Relaxed structures from a DFT study of Zn on Mo's site at the ⟨100⟩ edge dislocation in Mo (Im-3m)

They can include metastable forms and reference structures, such as a clean host or a free molecule. Learned potentials proposed many of the starting structures, and made any amorphous part.

The defect in the dipole's cell (Mo587Zn), relaxed in PBEsol with the first 380 atoms held:
588
Lattice="33.1361 0 0 0.0801 30.9729 2.2131 0 0 8.8525" pbc="T T T"
Mo 2.434 0.115 2.214
Mo 15.677 0.063 2.215
Mo 5.752 0.269 2.214
Mo 12.323 0.321 2.215
Mo 9.05 0.395 2.215
Mo 17.471 2.063 2.214
Mo 3.99 2.324 2.214
Mo 14.122 2.3 2.215
Mo 7.349 2.524 2.214
Mo 10.694 2.629 2.215
Mo 15.973 4.303 2.215
Mo 5.458 4.538 2.214
Mo 12.685 4.525 2.216
Mo 8.857 4.796 2.215
Mo 11.289 6.626 2.218
Mo 14.548 6.554 2.215
Mo 6.757 6.777 2.215
Mo 13.34 8.846 2.216
Mo 7.712 9.121 2.216
Mo 10.466 9.086 2.216
Mo 14.979 11.032 2.215
Mo 12.019 11.245 2.215
Mo 6.087 11.284 2.215
Mo 9.059 11.44 2.216
Mo 16.539 13.212 2.215
Mo 13.554 13.409 2.215
Mo 4.524 13.46 2.214
Mo 7.526 13.598 2.215
Mo 10.556 13.59 2.215
Mo 18.055 15.391 2.215
Mo 2.993 15.645 2.214
Mo 15.066 15.583 2.214
Mo 6.005 15.781 2.215
Mo 9.036 15.83 2.215
Mo 12.066 15.757 2.214
Mo 19.566 17.566 2.213
Mo 1.456 17.835 2.215
Mo 16.581 17.763 2.214
Mo 13.58 17.935 2.214
Mo 4.477 17.969 2.215
Mo 10.555 18.044 2.214
Mo 7.514 18.054 2.215
Mo 24.062 19.534 2.213
Mo 21.101 19.73 2.213
Mo 27.034 19.691 2.214
Mo 18.141 19.942 2.214
Mo 30.007 19.87 2.215
Mo 33.016 20.023 2.215
Mo 15.141 20.119 2.214
Mo 2.918 20.157 2.215
Mo 12.102 20.246 2.214
Mo 5.977 20.26 2.215
Mo 9.043 20.297 2.214
Mo 22.655 21.888 2.212
Mo 25.409 21.853 2.213
Mo 28.334 22.049 2.214
Mo 19.781 22.128 2.212
Mo 31.36 22.201 2.214
Mo 1.3 22.333 2.214
Mo 16.776 22.287 2.213
Mo 4.4 22.446 2.214
Mo 13.705 22.431 2.213
Mo 7.506 22.517 2.214
Mo 10.61 22.515 2.213
Mo 26.363 24.197 2.214
Mo 21.832 24.349 2.211
Mo 18.573 24.421 2.213
Mo 29.548 24.352 2.214
Mo 32.73 24.48 2.214
Mo 2.761 24.602 2.214
Mo 15.397 24.58 2.213
Mo 5.925 24.702 2.214
Mo 9.081 24.747 2.214
Mo 12.236 24.702 2.214
Mo 24.264 26.178 2.214
Mo 20.435 26.449 2.213
Mo 27.663 26.436 2.214
Mo 30.955 26.588 2.214
Mo 1.064 26.721 2.214
Mo 17.148 26.671 2.214
Mo 4.29 26.847 2.214
Mo 13.915 26.841 2.214
Mo 7.504 26.938 2.214
Mo 10.705 26.945 2.214
Mo 22.427 28.345 2.214
Mo 25.771 28.451 2.214
Mo 29.13 28.65 2.214
Mo 18.998 28.674 2.214
Mo 32.45 28.802 2.214
Mo 2.599 28.945 2.214
Mo 15.65 28.911 2.214
Mo 5.874 29.08 2.214
Mo 12.366 29.101 2.214
Mo 9.124 29.161 2.214
Mo 20.797 30.653 2.214
Mo 17.444 30.911 2.214
Mo 4.091 0.192 4.427
Mo 13.983 0.196 4.428
Mo 7.407 0.346 4.428
Mo 10.68 0.395 4.428
Mo 15.801 2.174 4.428
Mo 5.661 2.414 4.427
Mo 12.339 2.514 4.428
Mo 9 2.595 4.428
Mo 14.342 4.405 4.428
Mo 7.144 4.661 4.428
Mo 10.455 4.899 4.429
Mo 16.128 6.475 4.428
Mo 12.932 6.615 4.43
Mo 5.148 6.69 4.428
Mo 8.415 6.878 4.427
Mo 14.824 8.769 4.429
Mo 11.86 8.926 4.429
Mo 6.259 9.002 4.428
Mo 9.098 9.301 4.43
Mo 16.474 10.94 4.428
Mo 13.495 11.123 4.428
Mo 4.602 11.191 4.428
Mo 7.555 11.398 4.428
Mo 10.557 11.389 4.429
Mo 15.046 13.31 4.428
Mo 6.022 13.54 4.428
Mo 12.062 13.508 4.428
Mo 9.043 13.622 4.428
Mo 16.56 15.487 4.427
Mo 4.498 15.715 4.428
Mo 13.567 15.676 4.427
Mo 7.518 15.821 4.428
Mo 10.553 15.811 4.428
Mo 21.059 17.467 4.427
Mo 18.075 17.664 4.427
Mo 33.089 17.759 4.428
Mo 2.965 17.906 4.428
Mo 15.084 17.856 4.427
Mo 5.994 18.022 4.428
Mo 12.071 18.002 4.427
Mo 9.035 18.062 4.428
Mo 22.563 19.585 4.426
Mo 25.565 19.577 4.427
Mo 28.519 19.783 4.427
Mo 19.626 19.851 4.427
Mo 31.508 19.949 4.428
Mo 16.647 20.034 4.427
Mo 1.396 20.094 4.428
Mo 4.446 20.214 4.428
Mo 13.624 20.189 4.427
Mo 7.51 20.289 4.427
Mo 10.575 20.283 4.427
Mo 24.022 21.673 4.425
Mo 21.261 22.048 4.425
Mo 26.861 21.973 4.427
Mo 29.839 22.131 4.427
Mo 18.297 22.206 4.426
Mo 32.895 22.269 4.428
Mo 2.85 22.392 4.428
Mo 15.249 22.365 4.427
Mo 5.954 22.488 4.427
Mo 9.06 22.527 4.427
Mo 12.161 22.481 4.427
Mo 24.705 24.096 4.428
Mo 27.972 24.284 4.427
Mo 20.189 24.36 4.425
Mo 31.15 24.417 4.427
Mo 1.182 24.542 4.427
Mo 16.993 24.499 4.427
Mo 13.82 24.648 4.426
Mo 4.346 24.657 4.427
Mo 7.506 24.734 4.427
Mo 10.661 24.736 4.427
Mo 22.665 26.076 4.426
Mo 25.977 26.314 4.427
Mo 29.329 26.518 4.427
Mo 18.779 26.569 4.427
Mo 32.583 26.655 4.427
Mo 2.68 26.786 4.427
Mo 15.537 26.76 4.427
Mo 5.898 26.898 4.427
Mo 12.31 26.905 4.427
Mo 9.107 26.956 4.427
Mo 24.12 28.38 4.427
Mo 20.781 28.46 4.426
Mo 27.459 28.56 4.428
Mo 30.798 28.727 4.428
Mo 17.319 28.801 4.427
Mo 0.96 28.874 4.427
Mo 4.24 29.016 4.427
Mo 14.005 29.014 4.428
Mo 7.503 29.132 4.427
Mo 10.745 29.151 4.428
Mo 19.138 30.778 4.427
Mo 2.434 0.115 6.641
Mo 15.677 0.063 6.641
Mo 5.753 0.269 6.64
Mo 12.323 0.321 6.641
Mo 9.05 0.395 6.641
Mo 17.471 2.063 6.641
Mo 3.99 2.324 6.64
Mo 14.122 2.3 6.641
Mo 7.349 2.524 6.641
Mo 10.694 2.629 6.641
Mo 15.973 4.303 6.641
Mo 5.458 4.538 6.64
Mo 12.685 4.525 6.642
Mo 8.857 4.797 6.641
Mo 11.289 6.626 6.643
Mo 14.548 6.554 6.642
Mo 6.757 6.777 6.641
Mo 13.34 8.846 6.643
Mo 7.712 9.121 6.642
Mo 10.466 9.086 6.643
Mo 14.979 11.032 6.641
Mo 12.019 11.245 6.641
Mo 6.087 11.284 6.641
Mo 9.059 11.44 6.642
Mo 16.539 13.212 6.641
Mo 13.554 13.409 6.641
Mo 4.524 13.46 6.64
Mo 7.526 13.598 6.641
Mo 10.556 13.59 6.641
Mo 18.055 15.391 6.641
Mo 2.993 15.645 6.641
Mo 15.066 15.583 6.64
Mo 6.005 15.781 6.641
Mo 9.036 15.83 6.641
Mo 12.066 15.757 6.641
Mo 19.566 17.566 6.64
Mo 1.456 17.835 6.641
Mo 16.581 17.763 6.64
Mo 13.58 17.935 6.64
Mo 4.477 17.969 6.641
Mo 10.555 18.044 6.64
Mo 7.514 18.054 6.641
Mo 24.062 19.534 6.639
Mo 21.101 19.73 6.64
Mo 27.034 19.691 6.64
Mo 18.141 19.942 6.64
Mo 30.007 19.87 6.641
Mo 33.016 20.023 6.641
Mo 15.141 20.119 6.64
Mo 2.918 20.157 6.641
Mo 12.102 20.246 6.64
Mo 5.977 20.26 6.641
Mo 9.043 20.297 6.64
Mo 22.655 21.888 6.638
Mo 25.409 21.853 6.639
Mo 28.334 22.049 6.641
Mo 19.781 22.128 6.638
Mo 31.36 22.201 6.641
Mo 1.3 22.333 6.641
Mo 16.776 22.287 6.639
Mo 4.4 22.446 6.641
Mo 13.705 22.431 6.64
Mo 7.506 22.517 6.64
Mo 10.61 22.515 6.64
Mo 26.363 24.197 6.64
Mo 21.832 24.348 6.638
Mo 18.573 24.421 6.639
Mo 29.548 24.352 6.64
Mo 32.73 24.48 6.64
Mo 2.761 24.602 6.641
Mo 15.397 24.58 6.64
Mo 5.925 24.702 6.64
Mo 9.081 24.747 6.64
Mo 12.236 24.702 6.64
Mo 24.264 26.178 6.64
Mo 20.435 26.449 6.639
Mo 27.662 26.436 6.641
Mo 30.955 26.588 6.64
Mo 1.064 26.721 6.64
Mo 17.148 26.671 6.64
Mo 4.29 26.847 6.64
Mo 13.915 26.841 6.64
Mo 7.504 26.938 6.64
Mo 10.705 26.945 6.64
Mo 22.427 28.345 6.64
Mo 25.771 28.451 6.64
Mo 29.13 28.65 6.641
Mo 18.998 28.674 6.64
Mo 32.45 28.802 6.641
Mo 2.599 28.945 6.64
Mo 15.65 28.911 6.64
Mo 5.874 29.08 6.64
Mo 12.366 29.101 6.641
Mo 9.124 29.161 6.64
Mo 20.797 30.653 6.64
Mo 17.444 30.911 6.64
Mo 4.091 0.192 8.854
Mo 13.983 0.196 8.854
Mo 7.407 0.346 8.854
Mo 10.68 0.395 8.855
Mo 15.801 2.174 8.855
Mo 5.661 2.414 8.854
Mo 12.339 2.514 8.855
Mo 9 2.595 8.855
Mo 14.341 4.405 8.855
Mo 7.144 4.661 8.855
Mo 10.456 4.897 8.856
Mo 16.128 6.475 8.855
Mo 12.932 6.615 8.857
Mo 5.148 6.69 8.855
Mo 8.415 6.878 8.854
Mo 14.824 8.769 8.856
Mo 11.86 8.926 8.856
Mo 6.259 9.002 8.855
Mo 9.098 9.301 8.856
Mo 16.474 10.94 8.855
Mo 13.495 11.123 8.855
Mo 4.602 11.192 8.854
Mo 7.555 11.398 8.854
Mo 10.557 11.389 8.855
Mo 15.046 13.31 8.855
Mo 6.022 13.54 8.855
Mo 12.062 13.508 8.855
Mo 9.043 13.622 8.855
Mo 16.56 15.487 8.854
Mo 4.498 15.715 8.855
Mo 13.567 15.676 8.854
Mo 7.518 15.821 8.855
Mo 10.553 15.811 8.854
Mo 21.059 17.467 8.853
Mo 18.075 17.664 8.854
Mo 33.089 17.759 8.855
Mo 2.965 17.906 8.854
Mo 15.084 17.856 8.854
Mo 5.994 18.022 8.855
Mo 12.071 18.002 8.854
Mo 9.035 18.062 8.854
Mo 22.563 19.585 8.853
Mo 25.565 19.577 8.854
Mo 28.519 19.783 8.854
Mo 19.626 19.851 8.853
Mo 31.508 19.949 8.854
Mo 16.647 20.034 8.854
Mo 1.396 20.094 8.855
Mo 4.446 20.214 8.854
Mo 13.624 20.189 8.854
Mo 7.51 20.289 8.854
Mo 10.575 20.283 8.854
Mo 24.022 21.673 8.852
Mo 21.261 22.048 8.852
Mo 26.862 21.973 8.853
Mo 29.839 22.131 8.854
Mo 18.297 22.206 8.853
Mo 32.895 22.269 8.854
Mo 2.85 22.392 8.854
Mo 15.249 22.365 8.853
Mo 5.954 22.488 8.854
Mo 9.06 22.527 8.854
Mo 12.161 22.481 8.854
Mo 24.705 24.096 8.854
Mo 27.972 24.284 8.854
Mo 20.189 24.36 8.852
Mo 31.15 24.417 8.854
Mo 1.182 24.542 8.854
Mo 16.992 24.499 8.854
Mo 13.82 24.648 8.853
Mo 4.346 24.657 8.854
Mo 7.506 24.734 8.854
Mo 10.661 24.736 8.853
Mo 22.666 26.076 8.853
Mo 25.977 26.314 8.854
Mo 29.329 26.518 8.854
Mo 18.779 26.569 8.853
Mo 32.583 26.655 8.854
Mo 2.68 26.786 8.854
Mo 15.537 26.76 8.854
Mo 5.898 26.898 8.854
Mo 12.31 26.905 8.854
Mo 9.107 26.956 8.854
Mo 24.121 28.38 8.854
Mo 20.781 28.46 8.853
Mo 27.459 28.56 8.855
Mo 30.798 28.727 8.854
Mo 17.319 28.801 8.854
Mo 0.96 28.874 8.854
Mo 4.24 29.016 8.854
Mo 14.005 29.014 8.854
Mo 7.503 29.132 8.854
Mo 10.745 29.151 8.854
Mo 19.138 30.778 8.854
Mo 23.998 1.818 2.217
Mo 20.755 1.873 2.214
Mo 27.246 1.898 2.213
Mo 30.52 2.032 2.217
Mo 0.67 2.172 2.214
Mo 22.419 4.032 2.216
Mo 25.618 4.035 2.212
Mo 19.207 4.134 2.216
Mo 28.828 4.127 2.212
Mo 32.053 4.255 2.215
Mo 2.164 4.387 2.215
Mo 24.04 6.229 2.212
Mo 20.887 6.274 2.217
Mo 27.196 6.303 2.245
Mo 17.725 6.395 2.215
Mo 30.359 6.374 2.211
Mo 0.388 6.495 2.217
Mo 3.571 6.623 2.214
Mo 19.415 8.543 2.217
Mo 22.509 8.46 2.222
Mo 25.601 8.46 2.186
Mo 28.734 8.53 2.187
Mo 31.821 8.643 2.221
Mo 16.344 8.687 2.216
Mo 1.761 8.773 2.216
Mo 4.787 8.926 2.214
Mo 21.02 10.727 2.218
Mo 24.079 10.677 2.211
Mo 27.144 10.691 2.24
Mo 30.201 10.817 2.211
Mo 0.102 10.95 2.217
Mo 17.981 10.855 2.215
Mo 3.112 11.104 2.214
Mo 22.569 12.928 2.215
Mo 25.609 12.922 2.211
Mo 19.541 13.039 2.215
Mo 28.642 13.008 2.212
Mo 31.662 13.137 2.215
Mo 1.53 13.295 2.215
Mo 24.084 15.141 2.216
Mo 21.055 15.217 2.214
Mo 27.115 15.192 2.212
Mo 30.127 15.326 2.217
Mo 33.128 15.487 2.215
Mo 22.564 17.386 2.213
Mo 25.594 17.375 2.214
Mo 28.596 17.514 2.215
Mo 31.589 17.681 2.214
Mo 24.072 30.583 2.214
Mo 27.368 30.706 2.215
Mo 30.685 30.861 2.214
Mo 0.776 0.039 4.427
Mo 22.373 1.821 4.427
Mo 25.618 1.846 4.428
Mo 19.113 1.96 4.427
Mo 28.881 1.962 4.428
Mo 32.164 2.097 4.428
Mo 2.325 2.246 4.427
Mo 24.016 4.021 4.428
Mo 20.817 4.069 4.428
Mo 27.222 4.074 4.428
Mo 17.586 4.215 4.428
Mo 30.438 4.19 4.428
Mo 0.532 4.319 4.428
Mo 3.788 4.457 4.427
Mo 22.458 6.24 4.428
Mo 25.599 6.216 4.428
Mo 19.302 6.327 4.429
Mo 28.795 6.292 4.428
Mo 31.94 6.433 4.428
Mo 1.969 6.558 4.428
Mo 20.979 8.494 4.428
Mo 24.111 8.451 4.429
Zn 27.168 8.476 4.428
Mo 17.878 8.609 4.429
Mo 30.22 8.583 4.428
Mo 0.206 8.706 4.428
Mo 3.275 8.844 4.428
Mo 22.546 10.693 4.428
Mo 25.599 10.711 4.428
Mo 19.497 10.785 4.428
Mo 28.684 10.785 4.428
Mo 31.724 10.882 4.428
Mo 1.612 11.024 4.428
Mo 24.087 12.91 4.427
Mo 21.053 12.971 4.428
Mo 27.127 12.957 4.428
Mo 18.038 13.117 4.428
Mo 30.154 13.066 4.428
Mo 33.164 13.214 4.427
Mo 3.026 13.376 4.427
Mo 22.565 15.167 4.427
Mo 25.602 15.15 4.427
Mo 19.552 15.3 4.428
Mo 28.622 15.257 4.428
Mo 31.629 15.41 4.428
Mo 1.494 15.568 4.428
Mo 24.077 17.352 4.427
Mo 27.098 17.433 4.427
Mo 30.093 17.595 4.428
Mo 22.44 30.577 4.427
Mo 25.714 30.629 4.428
Mo 29.029 30.783 4.428
Mo 32.343 30.934 4.426
Mo 23.998 1.818 6.639
Mo 20.755 1.873 6.641
Mo 27.247 1.898 6.643
Mo 30.52 2.033 6.639
Mo 0.67 2.172 6.641
Mo 22.419 4.032 6.641
Mo 25.618 4.035 6.644
Mo 19.207 4.134 6.64
Mo 28.828 4.127 6.644
Mo 32.053 4.255 6.641
Mo 2.164 4.387 6.64
Mo 24.039 6.229 6.645
Mo 20.887 6.274 6.639
Mo 27.196 6.303 6.612
Mo 17.725 6.395 6.642
Mo 30.359 6.375 6.645
Mo 0.388 6.495 6.639
Mo 3.571 6.623 6.641
Mo 19.415 8.543 6.641
Mo 22.509 8.46 6.636
Mo 31.822 8.643 6.635
Mo 16.344 8.687 6.642
Mo 1.761 8.773 6.639
Mo 4.787 8.926 6.641
Mo 21.02 10.727 6.639
Mo 24.078 10.677 6.645
Mo 27.144 10.691 6.616
Mo 30.201 10.817 6.645
Mo 17.981 10.855 6.642
Mo 0.102 10.95 6.638
Mo 3.112 11.104 6.641
Mo 22.569 12.928 6.64
Mo 25.609 12.922 6.644
Mo 19.541 13.039 6.641
Mo 28.642 13.008 6.644
Mo 31.662 13.137 6.64
Mo 1.53 13.295 6.64
Mo 24.084 15.141 6.638
Mo 21.055 15.217 6.641
Mo 27.115 15.192 6.642
Mo 30.127 15.326 6.638
Mo 33.128 15.487 6.641
Mo 22.564 17.386 6.641
Mo 25.594 17.375 6.64
Mo 28.596 17.514 6.641
Mo 31.589 17.681 6.642
Mo 24.071 30.58 6.641
Mo 27.368 30.707 6.641
Mo 30.687 30.859 6.641
Mo 25.601 8.459 6.669
Mo 28.734 8.53 6.67
Mo 0.778 0.038 8.854
Mo 22.376 1.824 8.853
Mo 25.618 1.843 8.854
Mo 19.116 1.961 8.854
Mo 28.88 1.96 8.854
Mo 32.16 2.101 8.854
Mo 2.322 2.247 8.854
Mo 24.016 4.02 8.855
Mo 20.813 4.071 8.854
Mo 27.222 4.097 8.854
Mo 17.584 4.215 8.854
Mo 30.437 4.19 8.854
Mo 0.535 4.321 8.854
Mo 3.791 4.457 8.854
Mo 22.465 6.242 8.855
Mo 25.619 6.236 8.854
Mo 19.302 6.326 8.855
Mo 28.77 6.312 8.855
Mo 31.932 6.436 8.855
Mo 1.969 6.558 8.854
Mo 24.062 8.447 8.855
Mo 20.968 8.493 8.854
Mo 27.167 8.488 8.855
Mo 17.875 8.609 8.855
Mo 30.269 8.583 8.855
Mo 0.218 8.705 8.854
Mo 3.278 8.844 8.854
Mo 22.551 10.687 8.854
Mo 25.615 10.692 8.854
Mo 19.498 10.786 8.855
Mo 28.671 10.767 8.854
Mo 31.72 10.876 8.854
Mo 1.611 11.025 8.854
Mo 24.087 12.911 8.854
Mo 27.127 12.936 8.854
Mo 21.051 12.971 8.854
Mo 18.037 13.118 8.854
Mo 30.155 13.067 8.854
Mo 33.166 13.214 8.854
Mo 3.027 13.378 8.853
Mo 22.568 15.164 8.854
Mo 25.604 15.152 8.853
Mo 19.554 15.299 8.854
Mo 28.622 15.259 8.854
Mo 31.628 15.408 8.854
Mo 1.492 15.567 8.854
Mo 24.078 17.35 8.853
Mo 27.098 17.434 8.853
Mo 30.093 17.594 8.855
Mo 22.44 30.577 8.854
Mo 25.714 30.629 8.853
Mo 29.029 30.783 8.854
Mo 32.343 30.934 8.856

The defect in the perfect supercell (Mo251Zn), relaxed in PBEsol with the first 46 atoms held:
252
Lattice="21.9088 0 0 10.9544 19.9182 0 0 0 8.8525" pbc="T T T"
Mo 10.954 2.213 0
Mo 10.954 6.639 0
Mo 9.39 8.853 0
Mo 12.519 8.853 0
Mo 15.649 8.853 0
Mo 20.344 11.066 0
Mo 23.474 11.066 0
Mo 26.604 11.066 0
Mo 21.909 13.279 0
Mo 21.909 17.705 0
Mo 10.954 0 2.213
Mo 10.954 4.426 2.213
Mo 9.39 6.639 2.213
Mo 12.519 6.639 2.213
Mo 7.825 8.853 2.213
Mo 10.954 8.853 2.213
Mo 14.084 8.853 2.213
Mo 18.779 11.066 2.213
Mo 21.909 11.066 2.213
Mo 25.039 11.066 2.213
Mo 20.344 13.279 2.213
Mo 23.474 13.279 2.213
Mo 21.909 15.492 2.213
Mo 10.954 2.213 4.426
Mo 10.954 6.639 4.426
Mo 9.39 8.853 4.426
Mo 12.519 8.853 4.426
Mo 15.649 8.853 4.426
Mo 20.344 11.066 4.426
Mo 23.474 11.066 4.426
Mo 26.604 11.066 4.426
Mo 21.909 13.279 4.426
Mo 21.909 17.705 4.426
Mo 10.954 0 6.639
Mo 10.954 4.426 6.639
Mo 9.39 6.639 6.639
Mo 12.519 6.639 6.639
Mo 7.825 8.853 6.639
Mo 10.954 8.853 6.639
Mo 14.084 8.853 6.639
Mo 18.779 11.066 6.639
Mo 21.909 11.066 6.639
Mo 25.039 11.066 6.639
Mo 20.344 13.279 6.639
Mo 23.474 13.279 6.639
Mo 21.909 15.492 6.639
Mo 9.386 0 0
Mo 15.664 0 0
Mo 18.82 0.001 0
Mo 14.085 2.212 0
Mo 17.211 2.213 -0.001
Mo 3.128 4.423 0
Mo 6.255 4.426 0
Mo 9.388 4.425 -0.001
Mo 12.52 4.426 0
Mo 15.653 4.427 -0.001
Mo 4.697 6.643 -0.001
Mo 7.827 6.64 -0.001
Mo 14.082 6.641 0
Mo 17.211 6.644 -0.001
Mo 23.473 6.636 -0.001
Mo 6.259 8.849 0
Mo 21.909 8.85 -0.001
Mo 18.778 8.853 -0.001
Mo 25.039 8.852 -0.001
Mo 7.824 11.066 0
Mo 10.954 11.069 0
Mo 14.084 11.067 0
Mo 17.213 11.068 -0.001
Mo 9.39 13.283 -0.001
Mo 12.519 13.283 0.001
Mo 15.651 13.276 0
Mo 18.781 13.278 0
Mo 25.036 13.278 0
Mo 28.166 13.275 -0.001
Mo 10.954 15.49 0
Mo 14.083 15.496 -0.001
Mo 17.21 15.492 -0.001
Mo 23.475 15.493 0
Mo 26.608 15.492 -0.001
Mo 12.539 17.679 -0.001
Mo 18.778 17.706 -0.001
Mo 25.039 17.706 0
Mo 28.166 17.705 0
Mo 31.282 17.682 -0.001
Mo 1.578 0.001 2.237
Mo 4.697 0.001 2.205
Mo 7.826 0.001 2.21
Mo 14.083 0 2.213
Mo 17.21 0 2.207
Mo 20.325 0 2.238
Mo 3.13 2.212 2.216
Mo 6.258 2.213 2.21
Mo 9.388 2.213 2.213
Mo 12.519 2.213 2.213
Mo 15.65 2.213 2.211
Mo 18.777 2.212 2.217
Mo 21.908 2.183 2.18
Mo 4.693 4.425 2.213
Mo 7.824 4.426 2.212
Mo 14.085 4.426 2.212
Mo 17.216 4.425 2.212
Mo 20.346 4.428 2.216
Mo 23.472 4.428 2.216
Mo 6.26 6.639 2.213
Mo 15.649 6.64 2.213
Mo 18.779 6.636 2.209
Mo 21.908 6.637 2.214
Mo 25.038 6.634 2.21
Mo 17.214 8.856 2.213
Mo 20.344 8.852 2.212
Mo 23.474 8.852 2.212
Mo 26.604 8.855 2.214
Mo 6.259 11.062 2.213
Mo 9.389 11.067 2.213
Mo 12.519 11.068 2.213
Mo 15.649 11.064 2.215
Mo 7.825 13.284 2.21
Mo 10.955 13.283 2.215
Mo 14.084 13.284 2.209
Mo 17.214 13.28 2.213
Mo 26.604 13.279 2.213
Mo 9.39 15.491 2.216
Mo 12.516 15.492 2.218
Mo 15.646 15.495 2.212
Mo 18.779 15.493 2.212
Mo 25.039 15.492 2.212
Mo 28.169 15.494 2.212
Mo 10.954 17.735 2.183
Mo 14.084 17.707 2.216
Mo 17.213 17.706 2.211
Mo 20.343 17.705 2.213
Mo 23.474 17.705 2.213
Mo 26.605 17.706 2.21
Mo 29.733 17.706 2.217
Mo 0 0.001 4.425
Mo 3.128 0.002 4.424
Mo 6.253 0 4.425
Mo 9.389 0 4.424
Mo 12.52 0 4.427
Mo 15.655 0.001 4.426
Mo 18.78 -0.001 4.426
Mo 1.561 2.219 4.426
Mo 4.69 2.21 4.426
Mo 7.824 2.213 4.426
Mo 14.085 2.213 4.426
Mo 17.219 2.21 4.426
Mo 20.348 2.219 4.424
Mo 3.127 4.425 4.426
Mo 6.257 4.425 4.426
Mo 9.389 4.426 4.426
Mo 12.519 4.426 4.425
Mo 15.65 4.425 4.426
Mo 18.781 4.425 4.425
Mo 21.908 4.408 4.424
Mo 4.695 6.64 4.426
Mo 7.825 6.639 4.426
Mo 14.084 6.639 4.426
Mo 17.215 6.64 4.425
Mo 20.345 6.639 4.425
Mo 23.473 6.64 4.425
Mo 25.038 8.85 4.426
Mo 6.26 8.85 4.426
Mo 18.779 8.851 4.426
Mo 21.908 8.853 4.426
Mo 7.825 11.068 4.426
Mo 10.955 11.067 4.426
Mo 14.084 11.068 4.426
Mo 17.214 11.069 4.426
Mo 9.389 13.279 4.426
Mo 12.518 13.28 4.427
Mo 15.648 13.28 4.426
Mo 18.779 13.28 4.426
Mo 25.039 13.279 4.426
Mo 28.168 13.277 4.426
Mo 10.954 15.511 4.426
Mo 14.081 15.494 4.426
Mo 17.213 15.494 4.426
Mo 20.344 15.492 4.426
Mo 23.474 15.492 4.426
Mo 26.606 15.493 4.426
Mo 29.736 15.494 4.425
Mo 12.514 17.701 4.427
Mo 15.643 17.709 4.425
Mo 18.778 17.706 4.426
Mo 25.039 17.705 4.426
Mo 28.173 17.708 4.426
Mo 31.302 17.7 4.425
Mo 1.583 0.001 6.612
Mo 4.699 0.001 6.644
Mo 7.825 0 6.638
Mo 14.083 0 6.641
Mo 17.211 0 6.646
Mo 20.33 0 6.613
Mo 3.13 2.213 6.634
Mo 6.258 2.212 6.641
Mo 9.389 2.213 6.638
Mo 12.52 2.213 6.638
Mo 15.65 2.212 6.641
Mo 18.778 2.212 6.634
Mo 4.693 4.425 6.639
Mo 7.824 4.426 6.64
Mo 14.084 4.426 6.639
Mo 17.217 4.425 6.639
Mo 20.347 4.428 6.633
Mo 23.473 4.428 6.635
Mo 6.26 6.639 6.639
Mo 15.649 6.64 6.639
Mo 18.778 6.635 6.642
Mo 21.908 6.636 6.636
Mo 25.038 6.635 6.642
Mo 17.213 8.856 6.637
Mo 20.344 8.852 6.639
Mo 23.474 8.852 6.639
Mo 26.604 8.856 6.638
Mo 6.259 11.062 6.638
Mo 9.389 11.067 6.64
Mo 12.519 11.067 6.64
Mo 15.649 11.064 6.638
Mo 7.825 13.284 6.641
Mo 10.955 13.282 6.638
Mo 14.083 13.284 6.642
Mo 17.214 13.28 6.638
Mo 26.604 13.279 6.639
Mo 9.39 15.491 6.635
Mo 12.517 15.492 6.635
Mo 15.646 15.494 6.639
Mo 18.778 15.493 6.64
Mo 25.039 15.492 6.64
Mo 28.17 15.494 6.639
Mo 14.085 17.707 6.634
Mo 17.213 17.706 6.64
Mo 20.344 17.706 6.639
Mo 23.475 17.705 6.639
Mo 26.605 17.706 6.641
Mo 29.733 17.707 6.635
Mo 21.908 2.184 6.668
Mo 10.955 17.737 6.67
Zn -0.001 0 8.851
Mo 3.089 0 8.85
Mo 6.245 0 8.851
Mo 12.522 0 8.852
Mo 1.58 2.237 8.852
Mo 4.696 2.213 8.851
Mo 7.824 2.213 8.851
Mo 20.324 2.24 8.852
Mo 18.78 4.423 8.852
Mo 21.909 4.429 8.851
Mo 20.343 6.636 8.851
Mo 20.343 15.493 8.852
Mo 29.734 15.496 8.851
Mo 15.652 17.706 8.852
